Relaxed surfaces of SbCuNa2Te3 (P213)

Miller indices refer to the conventional cell with roughly a = 9.3 Å. A slab's termination, or an adsorbate's site, needn't be the most stable one. Unless it was free, the lattice is the bulk crystal's, which may come from another functional.

A (210) slab (12 Cu, 24 Na, 12 Sb and 36 Te atoms), relaxed in r2SCAN+rVV10 with the first 30 atoms held:
84
Lattice="9.4395 0 0 0 21.1073 0 0 0 27.9104" pbc="T T F"
Cu 5.196 16.247 11.631
Cu 0.476 6.971 12.057
Sb 7.431 20.209 12.428
Te 4.742 21.07 12.459
Sb 2.009 9.027 12.743
Na 0.665 16.588 12.737
Te 7.141 12.124 12.825
Te 5.972 4.176 12.947
Te 3.467 14.84 12.892
Te 7.018 17.466 12.955
Na 1.515 0.078 13.278
Cu 4.243 2.324 13.316
Te 4.698 8.535 13.45
Na 4.054 11.772 13.658
Na 3.205 5.655 13.877
Na 7.925 9.12 14.034
Na 8.774 3.003 14.253
Te 9.418 6.24 14.461
Cu 8.963 12.451 14.594
Na 6.235 14.697 14.633
Te 1.253 10.599 14.964
Te 2.299 18.417 14.955
Te 8.187 21.043 15.018
Te 2.421 2.651 15.085
Sb 6.728 5.748 15.168
Na 5.385 19.294 15.173
Te 0.022 14.813 15.451
Sb 2.711 15.673 15.482
Cu 5.196 7.804 15.853
Cu 0.476 19.636 16.279
Sb 7.346 7.623 8.113
Te 7.092 4.85 8.404
Te 4.74 8.454 8.404
Cu 4.86 3.945 8.548
Te 3.268 2.118 8.633
Te 7.171 20.521 8.591
Na 0.479 3.654 8.702
Te 6.059 12.595 8.848
Sb 1.698 17.256 8.867
Na 1.66 8.347 9.226
Te 4.394 16.694 9.2
Na 4.292 20.022 9.495
Cu 4.688 10.652 9.604
Na 7.589 17.75 9.713
Na 3.143 13.906 9.849
Te 9.416 15.019 9.768
Na 6.301 1.853 10.182
Na 8.761 11.477 10.194
Cu 8.918 20.723 10.361
Te 2.262 5.662 10.7
Te 8.245 8.393 10.708
Te 2.438 10.993 10.752
Te 1.44 19.166 10.817
Na 5.438 6.599 10.93
Sb 6.762 14.236 10.969
Te 9.438 2.007 11.321
Sb 2.662 2.898 11.271
Sb 7.381 11.877 16.64
Te 4.718 12.769 16.589
Sb 2.043 0.539 16.942
Na 0.719 8.176 16.981
Te 6.16 16.717 17.094
Te 7.158 3.782 17.158
Te 3.525 6.382 17.202
Te 6.982 9.114 17.211
Cu 4.198 15.159 17.549
Na 4.041 3.298 17.716
Na 1.582 12.922 17.729
Na 7.863 0.869 18.062
Te 4.696 20.863 18.143
Na 2.869 18.133 18.198
Cu 9.407 4.123 18.306
Na 9.012 15.86 18.415
Na 6.379 6.428 18.684
Te 9.114 19.189 18.711
Sb 6.417 18.627 19.044
Te 1.339 2.18 19.063
Na 5.199 11.121 19.208
Te 7.988 12.657 19.277
Te 2.451 15.362 19.319
Cu 0.141 10.83 19.362
Te 0.02 6.322 19.507
Te 2.372 9.925 19.506
Sb 2.626 7.153 19.798

A (110) slab (8 Cu, 16 Na, 8 Sb and 24 Te atoms), relaxed in r2SCAN+rVV10 with the first 20 atoms held:
56
Lattice="9.4395 0 0 0 13.3494 0 0 0 28.0518" pbc="T T F"
Na 4.054 2.396 12.357
Na 6.235 5.48 12.357
Cu 0.476 10.686 12.357
Sb 2.009 12.853 12.357
Sb 2.711 6.675 12.854
Cu 8.963 3.337 13.031
Te 0.022 5.848 13.097
Te 4.698 12.61 13.183
Na 7.925 0 13.552
Te 1.253 1.697 13.967
Te 5.972 8.316 14.085
Na 3.205 10.012 14.499
Te 9.418 10.752 14.868
Te 4.742 4.164 14.955
Cu 4.243 6.675 15.021
Sb 7.431 3.337 15.198
Na 1.515 4.532 15.695
Na 8.774 7.616 15.695
Sb 6.728 10.509 15.695
Cu 5.196 12.676 15.695
Te 5.942 1.902 7.424
Te 0.024 4.204 7.861
Na 3.087 3.204 8.081
Sb 7.367 10.119 8.439
Te 4.793 11.118 8.505
Cu 4.723 0.264 8.852
Sb 6.948 4.037 8.94
Na 8.811 1.21 9.059
Na 1.713 11.136 9.153
Cu 5.611 6.162 9.652
Te 2.462 0.774 9.891
Na 0.669 6.44 9.921
Te 7.339 7.865 10.104
Te 8.365 11.747 10.546
Te 3.565 5.128 10.6
Te 7.143 2.563 11.412
Na 5.442 10.066 11.433
Te 2.292 9.088 11.484
Te 7.012 0.924 16.568
Te 2.423 7.449 16.64
Na 0.722 13.296 16.619
Te 8.285 4.884 17.452
Te 3.645 11.614 17.506
Te 2.619 2.147 17.948
Na 5.388 3.572 18.131
Te 7.182 9.238 18.16
Cu 0.891 3.85 18.4
Na 6.433 12.225 18.899
Na 4.092 8.803 18.993
Sb 2.229 5.975 19.112
Cu 0.003 9.749 19.2
Te 0.073 12.244 19.547
Sb 2.647 13.242 19.612
Na 7.806 6.808 19.971
Te 4.744 5.808 20.191
Te 1.222 8.11 20.627

A (111) slab (8 Cu, 16 Na, 8 Sb and 24 Te atoms), relaxed in r2SCAN+rVV10 with the first 21 atoms held:
56
Lattice="13.3494 0 0 6.6747 11.561 0 0 0 24.9721" pbc="T T F"
Na 12.409 3.31 10.576
Na 17.628 9.091 10.576
Na 10.012 10.721 10.576
Te 10.882 0.57 11.622
Te 1.728 1.851 11.622
Te 7.414 9.139 11.622
Na 15.492 5.09 11.834
Na 10.012 7.16 11.834
Na 14.545 10.871 11.834
Na 6.675 3.854 12.112
Cu 13.349 7.707 12.86
Te 12.479 5.31 13.094
Te 15.861 8.152 13.094
Te 11.709 9.66 13.094
Na 0 0 13.786
Cu 10.012 1.149 13.96
Cu 2.664 2.316 13.96
Cu 7.348 8.096 13.96
Te 7.501 1.518 14.301
Te 4.239 4.306 14.301
Te 8.285 5.737 14.301
Te 2.452 0.317 7.713
Te 11.849 1.965 7.713
Te 5.724 9.279 7.713
Cu 0 0 8.061
Na 6.675 3.854 8.629
Te 14.033 5.334 8.758
Te 10.952 8.302 8.758
Te 15.063 9.486 8.758
Cu 7.447 0.164 9.108
Cu 3.093 5.029 9.108
Cu 9.484 6.368 9.108
Sb 9.648 1.598 9.263
Sb 3.235 2.407 9.263
Sb 7.142 7.556 9.263
Sb 13.349 7.707 10.072
Te 5.742 1.447 10.358
Te 9.225 4.249 10.358
Te 5.057 5.865 10.358
Sb 13.858 3.608 14.882
Sb 9.545 9.317 14.882
Sb 16.645 10.197 14.882
Sb 6.675 3.854 15.637
Te 2.69 0.483 15.767
Te 11.586 2.088 15.767
Te 5.748 8.99 15.767
Na 11.266 5.662 15.927
Na 16.162 6.926 15.927
Na 12.62 10.534 15.927
Na 8.926 1.209 17.017
Na 3.259 3.226 17.017
Na 7.839 7.125 17.017
Na 0 0 17.213
Te 14.157 4.98 17.289
Te 10.584 8.372 17.289
Te 15.307 9.77 17.289

A (111) slab (8 Cu, 16 Na, 8 Sb and 24 Te atoms), relaxed in r2SCAN+rVV10 with the first 22 atoms held:
56
Lattice="13.3494 0 0 6.6747 11.561 0 0 0 25.442" pbc="T T F"
Sb 0 0 10.954
Te 12.448 5.228 11.02
Te 15.947 8.166 11.02
Te 11.653 9.727 11.02
Na 4.278 1.384 11.323
Na 10.012 3.013 11.323
Na 5.734 7.164 11.323
Te 7.414 1.432 12.37
Te 4.208 4.424 12.37
Te 8.402 5.705 12.37
Na 14.545 3.164 12.582
Na 8.817 8.944 12.582
Na 16.687 11.014 12.582
Na 13.349 7.707 12.86
Cu 0 0 13.608
Te 2.511 0.445 13.841
Te 11.709 1.952 13.841
Te 5.804 9.164 13.841
Na 6.675 3.854 14.534
Cu 7.348 0.389 14.707
Cu 3.337 5.003 14.707
Cu 9.339 6.169 14.707
Na 0 0 7.559
Te 5.679 1.589 8.416
Te 9.134 4.123 8.416
Te 5.212 5.848 8.416
Cu 6.675 3.854 8.746
Na 13.349 7.707 9.422
Te 10.983 0.629 9.483
Te 1.728 1.735 9.483
Te 7.313 9.197 9.483
Cu 14.219 4.03 9.772
Cu 9.73 8.793 9.772
Cu 16.099 10.299 9.772
Sb 16.38 5.478 10.008
Sb 9.903 6.197 10.008
Sb 13.764 11.447 10.008
Te 14.143 5.363 15.147
Te 10.923 8.192 15.147
Te 14.983 9.567 15.147
Sb 9.532 1.614 15.642
Sb 3.307 2.499 15.642
Sb 7.186 7.448 15.642
Te 5.725 1.307 16.459
Te 9.355 4.305 16.459
Te 4.944 5.95 16.459
Sb 13.349 7.707 16.453
Na 12.538 2.947 16.7
Na 17.877 9.385 16.7
Na 9.633 10.79 16.7
Na 15.762 5 17.847
Na 9.798 6.972 17.847
Na 14.488 11.15 17.847
Te 10.652 0.628 17.968
Te 1.892 2.022 17.968
Te 7.48 8.911 17.968

A (211) slab (12 Cu, 24 Na, 12 Sb and 36 Te atoms), relaxed in r2SCAN+rVV10 with the first 32 atoms held:
84
Lattice="13.3494 0 0 0 16.3497 0 0 0 26.2378" pbc="T T F"
Na 0 10.516 10.97
Na 8.817 11.774 11.12
Na 6.675 6.324 11.264
Na 10.953 15.966 11.267
Sb 9.515 3.885 11.524
Na 3.337 1.152 11.81
Sb 3.337 4.696 11.81
Cu 3.337 7.35 11.81
Na 3.337 13.726 11.81
Cu 9.339 8.45 12.199
Te 5.773 3.341 12.263
Te 0.826 7.584 12.255
Te 0.74 15.662 12.27
Te 5.804 11.562 12.381
Na 7.87 0.875 13.047
Cu 6.675 13.9 12.96
Na 12.409 5.066 13.194
Te 9.273 6.112 13.242
Te 10.913 10.212 13.185
Te 10.882 2.134 13.267
Te 9.186 14.241 13.328
Sb 7.172 9.334 13.45
Te 1.728 3.341 13.694
Te 1.61 11.562 13.662
Te 4.978 7.584 13.763
Te 5.034 15.662 13.831
Cu 0.674 13.9 14.126
Sb 0 9.334 14.311
Na 6.675 5.066 14.824
Na 2.142 6.324 14.974
Na 0 0.875 15.117
Na 4.278 10.516 15.121
Na 0.133 11.753 7.513
Sb 3.171 9.244 7.621
Te 12.413 8.982 8.087
Sb 9.978 10.282 8.063
Te 7.278 13.139 8.136
Na 10.024 2.675 8.211
Na 4.898 4.65 8.2
Te 12.616 0.642 8.359
Te 7.82 4.808 8.398
Na 10.198 6.712 8.65
Cu 9.665 12.844 8.557
Cu 2.874 13.762 8.921
Te 4.214 15.794 9.234
Na 1.201 6.641 9.296
Na 5.706 10.63 9.35
Te 2.538 11.359 9.382
Te 2.403 3.431 9.466
Te 4.393 7.606 9.486
Cu 13.345 2.673 9.57
Sb 0.56 14.893 9.565
Te 11.755 12.962 9.807
Te 8.238 0.69 9.871
Te 8.376 8.932 9.851
Te 11.874 4.616 10.107
Cu 7.362 3.142 10.26
Sb 6.62 14.805 10.32
Sb 2.822 14.824 15.411
Cu 9.763 1.881 15.574
Sb 9.865 15.587 15.703
Na 10.082 11.934 15.817
Te 7.235 2.181 16.148
Cu 2.5 3.071 16.09
Na 9.994 8.042 16.141
Te 12.403 14.282 16.073
Te 7.28 9.967 16.161
Te 12.627 6.117 16.374
Cu 5.592 7.991 16.547
Na 1.078 11.853 16.86
Na 5.866 15.567 16.858
Te 2.782 0.767 17.182
Cu 0.919 7.913 17.192
Te 3.863 13.081 17.253
Sb 0.272 3.809 17.41
Te 7.436 6.506 17.502
Te 12.467 9.678 17.453
Te 11.481 2.043 17.552
Te 3.363 7.573 17.693
Te 3.698 4.651 17.771
Te 8.58 14.335 17.786
Sb 6.502 4.028 18.213
Na 0.097 16.082 18.367
Na 8.746 0.965 18.577

A (211) slab (12 Cu, 24 Na, 12 Sb and 36 Te atoms), relaxed in r2SCAN+rVV10 with the first 32 atoms held:
84
Lattice="13.3494 0 0 0 16.3497 0 0 0 26.2378" pbc="T T F"
Na 0 10.516 10.97
Na 8.817 11.774 11.12
Na 6.675 6.324 11.264
Na 10.953 15.966 11.267
Sb 9.515 3.885 11.524
Na 3.337 1.152 11.81
Sb 3.337 4.696 11.81
Cu 3.337 7.35 11.81
Na 3.337 13.726 11.81
Cu 9.339 8.45 12.199
Te 5.773 3.341 12.263
Te 0.826 7.584 12.255
Te 0.74 15.662 12.27
Te 5.804 11.562 12.381
Na 7.87 0.875 13.047
Cu 6.675 13.9 12.96
Na 12.409 5.066 13.194
Te 9.273 6.112 13.242
Te 10.913 10.212 13.185
Te 10.882 2.134 13.267
Te 9.186 14.241 13.328
Sb 7.172 9.334 13.45
Te 1.728 3.341 13.694
Te 1.61 11.562 13.662
Te 4.978 7.584 13.763
Te 5.034 15.662 13.831
Cu 0.674 13.9 14.126
Sb 0 9.334 14.311
Na 6.675 5.066 14.824
Na 2.142 6.324 14.974
Na 0 0.875 15.117
Na 4.278 10.516 15.121
Na 0.104 11.764 7.545
Sb 3.066 9.257 7.644
Sb 9.952 10.234 8.003
Te 12.415 8.967 8.053
Na 9.995 2.685 8.204
Na 4.877 4.609 8.183
Te 7.304 13.115 8.159
Te 12.586 0.648 8.362
Te 7.788 4.821 8.419
Cu 9.699 12.77 8.548
Na 10.178 6.714 8.619
Cu 2.87 13.804 8.913
Te 4.242 15.812 9.232
Na 1.124 6.583 9.305
Te 4.316 7.588 9.448
Na 5.706 10.614 9.363
Te 2.554 11.397 9.395
Te 2.399 3.409 9.48
Cu 13.334 2.679 9.561
Sb 0.547 14.903 9.562
Te 11.765 12.976 9.839
Te 8.252 0.687 9.881
Te 8.376 8.924 9.854
Te 11.856 4.622 10.087
Cu 7.365 3.122 10.265
Sb 6.631 14.802 10.322
Sb 2.832 14.808 15.41
Cu 9.783 1.882 15.582
Sb 9.882 15.591 15.703
Na 10.016 11.968 15.768
Te 7.254 2.18 16.146
Cu 2.476 3.04 16.094
Na 10.008 8.006 16.131
Te 12.397 14.255 16.068
Te 7.293 9.95 16.166
Te 12.633 6.058 16.387
Cu 5.599 7.989 16.576
Na 1.109 11.88 16.857
Na 5.875 15.569 16.855
Te 2.777 0.741 17.181
Cu 0.934 7.838 17.206
Te 3.906 13.056 17.227
Te 12.53 9.664 17.375
Sb 0.291 3.77 17.466
Te 7.453 6.496 17.497
Te 11.485 2.015 17.574
Te 3.375 7.531 17.713
Te 3.727 4.617 17.754
Te 8.592 14.347 17.788
Sb 6.53 4.015 18.219
Na 0.093 16.052 18.365
Na 8.748 0.974 18.588

A (310) slab (16 Cu, 32 Na, 16 Sb and 48 Te atoms), relaxed in r2SCAN+rVV10 with the first 46 atoms held:
112
Lattice="9.4395 0 0 0 29.8503 0 0 0 26.6798" pbc="T T F"
Te 0.022 9.378 11.393
Te 2.299 13.016 11.412
Te 7.141 27.982 11.398
Sb 2.711 10.225 11.546
Na 8.774 18.752 11.522
Na 3.205 21.43 11.525
Te 4.698 24.342 11.509
Te 3.467 0.811 11.849
Na 5.385 13.853 11.752
Te 8.187 15.606 11.846
Na 0.665 2.564 11.943
Sb 7.431 6.192 12.149
Te 9.418 21.926 12.185
Na 7.925 24.838 12.17
Na 4.054 27.516 12.173
Te 7.018 3.402 12.283
Te 4.742 7.04 12.302
Te 2.421 18.286 12.296
Sb 6.728 21.34 12.816
Cu 0.476 14.035 12.895
Na 1.515 7.039 13.128
Cu 8.963 28.057 13.196
Te 1.253 26.17 13.3
Te 5.972 11.143 13.38
Cu 4.243 9.256 13.484
Na 6.235 0.424 13.552
Cu 5.196 23.278 13.785
Sb 2.009 15.973 13.864
Te 0.022 0.423 14.378
Te 2.299 4.061 14.397
Te 7.141 19.027 14.383
Sb 2.711 1.27 14.531
Na 8.774 9.797 14.507
Na 3.205 12.475 14.51
Te 4.698 15.387 14.494
Na 5.385 4.898 14.737
Te 8.187 6.651 14.831
Te 3.467 21.707 14.834
Na 0.665 23.459 14.928
Sb 7.431 27.087 15.134
Te 9.418 12.971 15.17
Na 7.925 15.883 15.155
Na 4.054 18.561 15.158
Te 2.421 9.33 15.281
Te 7.018 24.297 15.268
Te 4.742 27.935 15.287
Te 6.187 28.992 7.578
Na 6.729 18.366 8.035
Sb 1.681 3.814 8.21
Te 0.322 17.854 8.305
Te 4.358 3.111 8.416
Te 7.188 7.06 8.455
Te 2.084 21.991 8.519
Sb 2.588 19.333 8.676
Na 9.001 27.545 8.718
Na 3.113 0.184 8.756
Te 0.045 1.443 8.79
Te 3.288 9.73 8.814
Na 5.436 23.049 8.835
Cu 4.965 11.464 8.883
Te 8.052 24.677 8.923
Na 0.582 11.316 9.008
Te 2.95 26.863 9.023
Na 7.573 4.156 9.124
Te 4.802 16.107 9.101
Na 4.299 6.418 9.217
Sb 7.443 15.162 9.173
Te 7.147 12.376 9.304
Cu 5.327 27.567 9.459
Sb 6.833 0.552 9.854
Cu 0.237 23.14 9.958
Cu 8.963 7.082 10.229
Na 1.691 15.901 10.248
Te 1.453 5.417 10.427
Na 6.292 9.225 10.398
Te 5.934 20.174 10.358
Cu 4.215 18.243 10.466
Cu 5.173 2.411 10.761
Sb 1.973 24.933 10.85
Sb 6.693 12.38 15.829
Cu 0.453 5.052 15.919
Cu 8.935 19.07 16.214
Te 6.173 2.045 16.253
Te 1.214 17.138 16.322
Na 1.572 28.087 16.282
Na 6.411 21.412 16.432
Cu 4.243 0.38 16.451
Cu 4.956 14.172 16.721
Sb 2.113 6.91 16.826
Cu 0.607 9.746 17.221
Te 2.428 24.937 17.376
Na 9.018 1.045 17.463
Sb 2.724 22.151 17.507
Na 2.853 3.307 17.556
Te 0.082 21.206 17.578
Te 7.67 10.45 17.657
Na 5.302 25.997 17.672
Te 3.332 12.636 17.757
Na 0.716 14.264 17.844
Cu 0.245 25.849 17.796
Te 4.765 6.019 17.89
Na 7.833 7.279 17.923
Te 8.008 27.582 17.866
Na 4.282 9.768 17.962
Sb 7.308 17.98 18.004
Te 2.468 0.402 18.225
Te 6.804 15.322 18.161
Te 9.078 4.351 18.263
Te 5.041 19.459 18.375
Sb 6.401 3.648 18.469
Na 2.009 18.947 18.645
Te 1.467 8.321 19.102

A (100) slab (8 Cu, 16 Na, 8 Sb and 24 Te atoms), relaxed in r2SCAN+rVV10 with the first 32 atoms held:
56
Lattice="9.4395 0 0 0 9.4395 0 0 0 33.5763" pbc="T T F"
Sb 6.728 7.431 11.717
Te 3.467 0.022 12.007
Te 5.972 4.742 12.13
Sb 2.711 2.711 12.42
Na 6.235 1.515 12.914
Te 0.022 2.299 13.176
Na 8.774 5.385 13.763
Cu 4.243 4.243 13.952
Te 7.141 8.187 14.406
Te 2.421 5.972 14.45
Cu 8.963 0.476 14.905
Na 4.054 8.774 15.094
Te 4.742 2.421 15.681
Na 1.515 3.205 15.943
Sb 7.431 2.009 16.437
Te 1.253 9.418 16.727
Te 8.187 4.698 16.849
Sb 2.009 6.728 17.139
Na 7.925 7.925 17.633
Te 4.698 7.141 17.895
Na 5.385 4.054 18.483
Cu 0.476 5.196 18.672
Te 7.018 1.253 19.126
Te 2.299 3.467 19.17
Cu 5.196 8.963 19.624
Na 0.665 0.665 19.813
Te 9.418 7.018 20.401
Na 3.205 6.235 20.663
Sb 6.728 7.431 21.157
Te 3.467 0.022 21.447
Te 5.972 4.742 21.569
Sb 2.711 2.711 21.859
Te 0.043 6.146 7.221
Na 7.141 8.243 7.763
Te 4.153 7.113 8.595
Sb 1.489 8.023 8.624
Na 5.154 3.775 9.189
Te 6.819 1.237 9.472
Cu 0.79 5.693 9.645
Te 2.074 3.512 9.785
Cu 5.181 8.891 10.174
Na 0.2 1.104 10.357
Na 3.279 6.174 11.425
Te 0.235 7.465 11.413
Na 6.161 1.454 22.152
Te 9.204 2.745 22.163
Na 9.24 5.824 23.219
Cu 4.259 4.171 23.403
Te 7.365 8.231 23.791
Cu 8.649 0.973 23.931
Te 2.62 5.957 24.105
Na 4.285 8.495 24.388
Te 5.286 2.394 24.981
Sb 7.95 3.304 24.953
Na 2.298 3.523 25.813
Te 9.396 1.426 26.355

A (100) slab (12 Cu, 24 Na, 12 Sb and 36 Te atoms), relaxed in r2SCAN+rVV10 with the first 32 atoms held:
84
Lattice="9.4395 0 0 0 9.4395 0 0 0 43.0158" pbc="T T F"
Sb 7.431 2.009 16.437
Te 1.253 9.418 16.727
Te 8.187 4.698 16.849
Sb 2.009 6.728 17.139
Na 7.925 7.925 17.633
Te 4.698 7.141 17.895
Na 5.385 4.054 18.483
Cu 0.476 5.196 18.672
Te 7.018 1.253 19.126
Te 2.299 3.467 19.17
Cu 5.196 8.963 19.624
Na 0.665 0.665 19.813
Te 9.418 7.018 20.401
Na 3.205 6.235 20.663
Sb 6.728 7.431 21.157
Te 3.467 0.022 21.447
Te 5.972 4.742 21.569
Sb 2.711 2.711 21.859
Na 6.235 1.515 22.353
Te 0.022 2.299 22.615
Na 8.774 5.385 23.202
Cu 4.243 4.243 23.392
Te 7.141 8.187 23.846
Te 2.421 5.972 23.89
Cu 8.963 0.476 24.344
Na 4.054 8.774 24.533
Te 4.742 2.421 25.12
Na 1.515 3.205 25.383
Sb 7.431 2.009 25.876
Te 1.253 9.418 26.166
Te 8.187 4.698 26.289
Sb 2.009 6.728 26.579
Te 9.375 6.186 7.247
Na 7.012 8.267 7.631
Te 4.051 7.179 8.554
Sb 1.385 8.103 8.602
Na 5.125 3.84 9.149
Te 6.81 1.283 9.319
Cu 0.777 5.75 9.643
Te 2.036 3.559 9.763
Cu 5.11 8.996 10.076
Na 0.141 1.206 10.424
Na 3.3 6.207 11.425
Te 0.249 7.538 11.404
Sb 6.753 7.54 11.522
Te 3.429 0.08 11.965
Te 6.054 4.809 12.041
Sb 2.699 2.754 12.391
Na 6.322 1.564 12.504
Te 0.043 2.379 13.312
Na 8.723 5.416 13.836
Cu 4.318 4.26 13.867
Te 7.116 8.238 14.246
Te 2.448 5.93 14.477
Cu 8.948 0.452 14.914
Na 4.045 8.804 15.04
Te 4.791 2.432 15.595
Na 1.579 3.199 16.002
Na 7.86 7.918 27.014
Te 4.649 7.152 27.421
Na 5.395 4.084 27.976
Cu 0.492 5.172 28.102
Te 6.992 1.21 28.539
Te 2.324 3.518 28.77
Cu 5.121 8.979 29.149
Na 0.716 0.696 29.18
Te 9.397 7.099 29.704
Na 3.118 6.284 30.512
Sb 6.741 7.473 30.625
Te 3.385 0.089 30.975
Te 6.01 4.8 31.051
Sb 2.687 2.821 31.494
Na 6.139 1.487 31.591
Te 9.19 2.819 31.612
Na 9.298 5.926 32.592
Cu 4.329 4.276 32.94
Te 7.403 8.278 33.252
Cu 8.663 1.03 33.373
Te 2.63 6.003 33.697
Na 4.314 8.56 33.867
Sb 8.055 3.384 34.414
Te 5.388 2.459 34.462
Na 2.428 3.547 35.385
Te 0.064 1.467 35.769
